Relaxed structures from a DFT study of HNMe2 adsorbed on W(110), with half a layer of O in threefold hollows (2×1)

They can include metastable forms and reference structures, such as a clean host or a free molecule. Learned potentials proposed many of the starting structures, and made any amorphous part.

A slab (C2H7NO8W64), relaxed in r2SCAN+rVV10 with the first 32 atoms held:
82
Lattice="10.9511 0 0 -3.6504 10.3248 0 0 0 29" pbc="T T F"
W 0.913 1.291 5
W 3.65 1.291 5
W 6.388 1.291 5
W 9.126 1.291 5
W 0 3.872 5
W 2.738 3.872 5
W 5.476 3.872 5
W 8.213 3.872 5
W -0.913 6.453 5
W 1.825 6.453 5
W 4.563 6.453 5
W 7.301 6.453 5
W -1.825 9.034 5
W 0.913 9.034 5
W 3.65 9.034 5
W 6.388 9.034 5
W 0 0 7.235
W 2.738 0 7.235
W 5.476 0 7.235
W 8.213 0 7.235
W -0.913 2.581 7.235
W 1.825 2.581 7.235
W 4.563 2.581 7.235
W 7.301 2.581 7.235
W -1.825 5.162 7.235
W 0.913 5.162 7.235
W 3.65 5.162 7.235
W 6.388 5.162 7.235
W -2.738 7.744 7.235
W 0 7.744 7.235
W 2.738 7.744 7.235
W 5.476 7.744 7.235
W 6.374 9.059 9.449
W 0.902 1.301 9.494
W 3.632 1.297 9.455
W 6.374 1.3 9.501
W 9.103 1.306 9.461
W -0.01 3.881 9.496
W 2.725 3.89 9.476
W 5.455 3.893 9.507
W 8.191 3.882 9.458
W -0.92 6.461 9.493
W 1.826 6.455 9.475
W 4.557 6.466 9.505
W 7.284 6.467 9.454
W -1.834 9.043 9.496
W 0.896 9.043 9.457
W 3.642 9.047 9.496
W 4.456 2.65 11.643
W 2.644 7.822 11.649
W 5.377 0.074 11.668
W 10.848 0.087 11.656
W 1.821 2.543 11.696
W 7.301 2.559 11.722
W 9.922 2.659 11.663
W 0.9 5.123 11.703
W 6.397 5.142 11.702
W 9.009 5.25 11.656
W 0.019 7.714 11.711
W 5.498 7.733 11.687
W 8.125 7.831 11.651
W -0.896 10.293 11.711
W 4.571 10.307 11.714
W 3.51 5.181 11.838
O 1.336 0.898 12.855
O 6.796 0.904 12.866
O 0.411 3.475 12.859
O 5.886 3.488 12.876
O -0.484 6.057 12.86
O 5.117 6.161 12.888
O -1.4 8.645 12.857
O 4.085 8.651 12.851
N 3.37 4.853 14.174
H 4.379 4.878 14.317
H 3.355 2.75 14.382
H 3.293 6.94 14.5
H 1.793 3.54 14.672
H 1.742 6.086 14.694
C 2.868 3.623 14.819
C 2.817 6.036 14.872
H 3.083 3.65 15.891
H 2.995 5.956 15.95

A slab (C2H7NO8W64), relaxed in r2SCAN+rVV10 with the first 32 atoms held:
82
Lattice="10.9511 0 0 -3.6504 10.3248 0 0 0 29" pbc="T T F"
W 0.913 1.291 5
W 3.65 1.291 5
W 6.388 1.291 5
W 9.126 1.291 5
W 0 3.872 5
W 2.738 3.872 5
W 5.476 3.872 5
W 8.213 3.872 5
W -0.913 6.453 5
W 1.825 6.453 5
W 4.563 6.453 5
W 7.301 6.453 5
W -1.825 9.034 5
W 0.913 9.034 5
W 3.65 9.034 5
W 6.388 9.034 5
W 0 0 7.235
W 2.738 0 7.235
W 5.476 0 7.235
W 8.213 0 7.235
W -0.913 2.581 7.235
W 1.825 2.581 7.235
W 4.563 2.581 7.235
W 7.301 2.581 7.235
W -1.825 5.162 7.235
W 0.913 5.162 7.235
W 3.65 5.162 7.235
W 6.388 5.162 7.235
W -2.738 7.744 7.235
W 0 7.744 7.235
W 2.738 7.744 7.235
W 5.476 7.744 7.235
W 0.901 1.3 9.499
W 3.632 1.305 9.463
W 6.377 1.298 9.494
W 9.108 1.3 9.457
W -0.023 3.894 9.507
W 2.718 3.882 9.459
W 5.465 3.878 9.494
W 8.203 3.888 9.473
W -0.917 6.465 9.508
W 1.807 6.467 9.457
W 4.555 6.463 9.49
W 7.302 6.456 9.471
W -1.833 9.047 9.496
W 3.64 9.044 9.497
W 6.37 9.046 9.454
W 0.897 9.055 9.454
W 8.115 7.833 11.639
W 5.375 0.085 11.659
W 10.853 0.079 11.667
W 7.302 2.546 11.699
W 1.834 2.556 11.713
W 4.457 2.663 11.669
W 9.926 2.662 11.651
W 0.916 5.14 11.706
W 6.362 5.131 11.671
W 3.534 5.249 11.655
W 0.014 7.716 11.701
W 5.488 7.719 11.703
W 2.643 7.827 11.658
W -0.899 10.303 11.716
W 4.581 10.295 11.714
W 8.994 5.195 11.842
O 1.325 0.903 12.861
O 6.811 0.896 12.857
O 0.436 3.479 12.862
O 5.923 3.489 12.873
O -0.395 6.121 12.907
O 4.999 6.061 12.854
O -1.393 8.65 12.852
O 4.072 8.645 12.857
H 7.485 4.57 14.144
N 8.384 5.052 14.128
H 7.408 6.922 14.291
H 9.321 3.205 14.552
H -1.826 6.92 14.746
C 8.195 6.359 14.796
C 9.306 4.223 14.941
H -0.642 4.639 14.878
H 7.909 6.211 15.842
H 8.972 4.211 15.982

A slab (C2H7NO8W64), relaxed in r2SCAN+rVV10 with the first 32 atoms held:
82
Lattice="10.9511 0 0 -3.6504 10.3248 0 0 0 29" pbc="T T F"
W 0.913 1.291 5
W 3.65 1.291 5
W 6.388 1.291 5
W 9.126 1.291 5
W 0 3.872 5
W 2.738 3.872 5
W 5.476 3.872 5
W 8.213 3.872 5
W -0.913 6.453 5
W 1.825 6.453 5
W 4.563 6.453 5
W 7.301 6.453 5
W -1.825 9.034 5
W 0.913 9.034 5
W 3.65 9.034 5
W 6.388 9.034 5
W 0 0 7.235
W 2.738 0 7.235
W 5.476 0 7.235
W 8.213 0 7.235
W -0.913 2.581 7.235
W 1.825 2.581 7.235
W 4.563 2.581 7.235
W 7.301 2.581 7.235
W -1.825 5.162 7.235
W 0.913 5.162 7.235
W 3.65 5.162 7.235
W 6.388 5.162 7.235
W -2.738 7.744 7.235
W 0 7.744 7.235
W 2.738 7.744 7.235
W 5.476 7.744 7.235
W 6.374 9.059 9.45
W 0.902 1.301 9.494
W 3.632 1.297 9.455
W 6.374 1.3 9.501
W 9.103 1.306 9.461
W -0.01 3.88 9.496
W 2.725 3.89 9.476
W 5.455 3.893 9.506
W 8.191 3.882 9.459
W -0.92 6.461 9.493
W 1.826 6.454 9.475
W 4.558 6.466 9.505
W 7.284 6.467 9.454
W -1.834 9.043 9.496
W 0.896 9.043 9.457
W 3.642 9.047 9.496
W 4.455 2.649 11.641
W 2.644 7.821 11.649
W 5.377 0.073 11.669
W 10.847 0.087 11.657
W 1.821 2.542 11.695
W 7.301 2.559 11.722
W 9.922 2.659 11.664
W 0.901 5.122 11.703
W 6.396 5.142 11.702
W 9.009 5.25 11.656
W 0.02 7.713 11.711
W 5.497 7.732 11.688
W 8.125 7.831 11.651
W -0.896 10.293 11.711
W 4.571 10.306 11.715
W 3.511 5.179 11.837
O 1.337 0.897 12.855
O 6.796 0.903 12.866
O 0.412 3.474 12.86
O 5.886 3.488 12.876
O -0.483 6.056 12.86
O 5.115 6.161 12.888
O -1.4 8.645 12.857
O 4.084 8.65 12.852
N 3.379 4.831 14.17
H 4.386 4.893 14.317
H 3.444 2.727 14.367
H 3.222 6.912 14.509
H 1.85 3.457 14.652
H 1.703 5.998 14.693
C 2.921 3.579 14.804
C 2.778 5.987 14.875
H 3.129 3.608 15.878
H 2.957 5.908 15.953

A slab (C2H7NO8W64), relaxed in r2SCAN+rVV10 with the first 32 atoms held:
82
Lattice="10.9511 0 0 -3.6504 10.3248 0 0 0 29" pbc="T T F"
W 0.913 1.291 5
W 3.65 1.291 5
W 6.388 1.291 5
W 9.126 1.291 5
W 0 3.872 5
W 2.738 3.872 5
W 5.476 3.872 5
W 8.213 3.872 5
W -0.913 6.453 5
W 1.825 6.453 5
W 4.563 6.453 5
W 7.301 6.453 5
W -1.825 9.034 5
W 0.913 9.034 5
W 3.65 9.034 5
W 6.388 9.034 5
W 0 0 7.235
W 2.738 0 7.235
W 5.476 0 7.235
W 8.213 0 7.235
W -0.913 2.581 7.235
W 1.825 2.581 7.235
W 4.563 2.581 7.235
W 7.301 2.581 7.235
W -1.825 5.162 7.235
W 0.913 5.162 7.235
W 3.65 5.162 7.235
W 6.388 5.162 7.235
W -2.738 7.744 7.235
W 0 7.744 7.235
W 2.738 7.744 7.235
W 5.476 7.744 7.235
W 0.9 1.303 9.502
W 3.632 1.302 9.463
W 6.378 1.299 9.497
W 9.109 1.302 9.46
W -0.011 3.884 9.502
W 2.72 3.883 9.461
W 5.466 3.881 9.498
W 8.198 3.885 9.46
W -0.92 6.465 9.5
W 1.808 6.465 9.46
W 4.555 6.462 9.499
W 7.284 6.465 9.46
W -1.835 9.046 9.499
W 0.895 9.049 9.461
W 3.64 9.043 9.499
W 6.369 9.046 9.458
W 5.375 0.083 11.666
W 10.851 0.084 11.667
W 1.839 2.556 11.719
W 7.306 2.554 11.697
W 4.456 2.664 11.664
W 9.934 2.662 11.673
W 0.928 5.137 11.715
W 6.397 5.141 11.712
W 3.55 5.247 11.665
W 9.021 5.242 11.674
W 0.014 7.717 11.716
W 5.491 7.72 11.717
W 2.641 7.827 11.662
W 8.114 7.837 11.655
W -0.9 10.3 11.719
W 4.577 10.298 11.713
O 1.332 0.905 12.864
O 6.818 0.909 12.86
O 0.434 3.491 12.865
O 5.913 3.483 12.867
O -0.475 6.074 12.864
O 4.99 6.067 12.864
O -1.403 8.647 12.86
O 4.074 8.649 12.86
H 7.987 5.077 13.854
H 8.934 2.661 14.082
C 7.835 4.998 14.986
H 6.721 3.307 15.083
C 8.688 2.749 15.173
H 6.984 5.64 15.211
N 7.609 3.664 15.416
H 8.748 5.409 15.422
H 8.432 1.75 15.525
H 9.599 3.095 15.664

A slab (C2H7NO8W64), relaxed in rev-vdW-DF2 with the first 32 atoms held:
82
Lattice="10.9873 0 0 -3.6624 10.3589 0 0 0 29.0957" pbc="T T F"
W 0.916 1.295 5.017
W 3.662 1.295 5.017
W 6.409 1.295 5.017
W 9.156 1.295 5.017
W 0 3.885 5.017
W 2.747 3.885 5.017
W 5.494 3.885 5.017
W 8.24 3.885 5.017
W -0.916 6.474 5.017
W 1.831 6.474 5.017
W 4.578 6.474 5.017
W 7.325 6.474 5.017
W -1.831 9.064 5.017
W 0.916 9.064 5.017
W 3.662 9.064 5.017
W 6.409 9.064 5.017
W 0 0 7.259
W 2.747 0 7.259
W 5.494 0 7.259
W 8.24 0 7.259
W -0.916 2.59 7.259
W 1.831 2.59 7.259
W 4.578 2.59 7.259
W 7.325 2.59 7.259
W -1.831 5.179 7.259
W 0.916 5.179 7.259
W 3.662 5.179 7.259
W 6.409 5.179 7.259
W -2.747 7.77 7.259
W 0 7.77 7.259
W 2.747 7.77 7.259
W 5.494 7.77 7.259
W 0.905 1.306 9.522
W 3.643 1.302 9.484
W 6.394 1.304 9.53
W 9.132 1.312 9.489
W -0.011 3.893 9.524
W 2.734 3.905 9.505
W 5.473 3.906 9.534
W 8.217 3.896 9.487
W -0.924 6.482 9.523
W 1.832 6.477 9.503
W 4.57 6.485 9.535
W 7.307 6.491 9.483
W -1.841 9.073 9.525
W 0.899 9.074 9.485
W 3.653 9.077 9.525
W 6.394 9.091 9.477
W 5.39 0.082 11.705
W 10.879 0.095 11.694
W 1.821 2.556 11.728
W 4.465 2.665 11.68
W 9.95 2.675 11.699
W 0.898 5.143 11.735
W 6.41 5.163 11.732
W 9.035 5.275 11.694
W 0.016 7.744 11.743
W 5.511 7.764 11.719
W 2.649 7.852 11.685
W 8.148 7.865 11.687
W -0.904 10.332 11.744
W 4.581 10.345 11.746
W 7.32 2.572 11.754
W 3.512 5.203 11.879
O 1.343 0.904 12.9
O 6.822 0.91 12.91
O 0.412 3.489 12.904
O 5.91 3.504 12.92
O -0.484 6.082 12.905
O 5.135 6.186 12.929
O -1.4 8.677 12.901
O 4.1 8.684 12.895
N 3.371 4.886 14.23
H 3.385 2.772 14.431
H 4.39 4.929 14.373
H 3.271 6.984 14.559
H 1.802 3.546 14.731
H 1.714 6.108 14.743
C 2.885 3.644 14.874
C 2.797 6.067 14.929
H 3.105 3.672 15.954
H 2.971 5.985 16.015

A slab (C2H7NO8W64), relaxed in vdW-DF2 with the first 32 atoms held:
82
Lattice="11.2424 0 0 -3.7475 10.5994 0 0 0 29.7714" pbc="T T F"
W 0.937 1.325 5.133
W 3.747 1.325 5.133
W 6.558 1.325 5.133
W 9.369 1.325 5.133
W 0 3.975 5.133
W 2.811 3.975 5.133
W 5.622 3.975 5.133
W 8.431 3.975 5.133
W -0.937 6.625 5.133
W 1.873 6.625 5.133
W 4.684 6.625 5.133
W 7.495 6.625 5.133
W -1.874 9.274 5.133
W 0.937 9.274 5.133
W 3.747 9.274 5.133
W 6.558 9.274 5.133
W 0 0 7.428
W 2.811 0 7.428
W 5.622 0 7.428
W 8.431 0 7.428
W -0.937 2.65 7.428
W 1.873 2.65 7.428
W 4.684 2.65 7.428
W 7.495 2.65 7.428
W -1.874 5.299 7.428
W 0.937 5.299 7.428
W 3.747 5.299 7.428
W 6.558 5.299 7.428
W -2.811 7.95 7.428
W 0 7.95 7.428
W 2.811 7.95 7.428
W 5.622 7.95 7.428
W 0.928 1.336 9.746
W 3.728 1.333 9.706
W 9.345 1.343 9.711
W -0.009 3.984 9.749
W 2.798 3.996 9.727
W 8.409 3.987 9.709
W -0.944 6.633 9.747
W 1.875 6.628 9.726
W 7.477 6.641 9.704
W 0.919 9.286 9.706
W 3.741 9.288 9.749
W 6.542 9.301 9.699
W 6.545 1.335 9.755
W 5.602 3.997 9.76
W 4.679 6.635 9.764
W -1.882 9.284 9.75
W 5.506 0.083 11.979
W 11.121 0.095 11.968
W 1.88 2.605 12.005
W 7.507 2.622 12.031
W 4.557 2.729 11.955
W 10.172 2.736 11.975
W 0.934 5.252 12.01
W 6.58 5.274 12.01
W 9.235 5.395 11.967
W 0.033 7.915 12.019
W 5.657 7.933 12
W 2.699 8.039 11.955
W 8.328 8.048 11.961
W -0.907 10.563 12.022
W 4.706 10.575 12.025
W 3.58 5.322 12.158
O 1.376 0.912 13.179
O 6.982 0.919 13.191
O 0.428 3.556 13.185
O 6.049 3.575 13.198
O -0.49 6.211 13.184
O 5.258 6.314 13.21
O -1.43 8.867 13.181
O 4.197 8.873 13.176
N 3.432 5.051 14.639
H 4.445 5.069 14.77
H 3.404 2.936 14.886
H 3.377 7.159 14.954
H 1.84 3.732 15.15
H 1.815 6.328 15.168
C 2.913 3.812 15.308
C 2.89 6.267 15.34
H 3.119 3.853 16.382
H 3.075 6.196 16.416
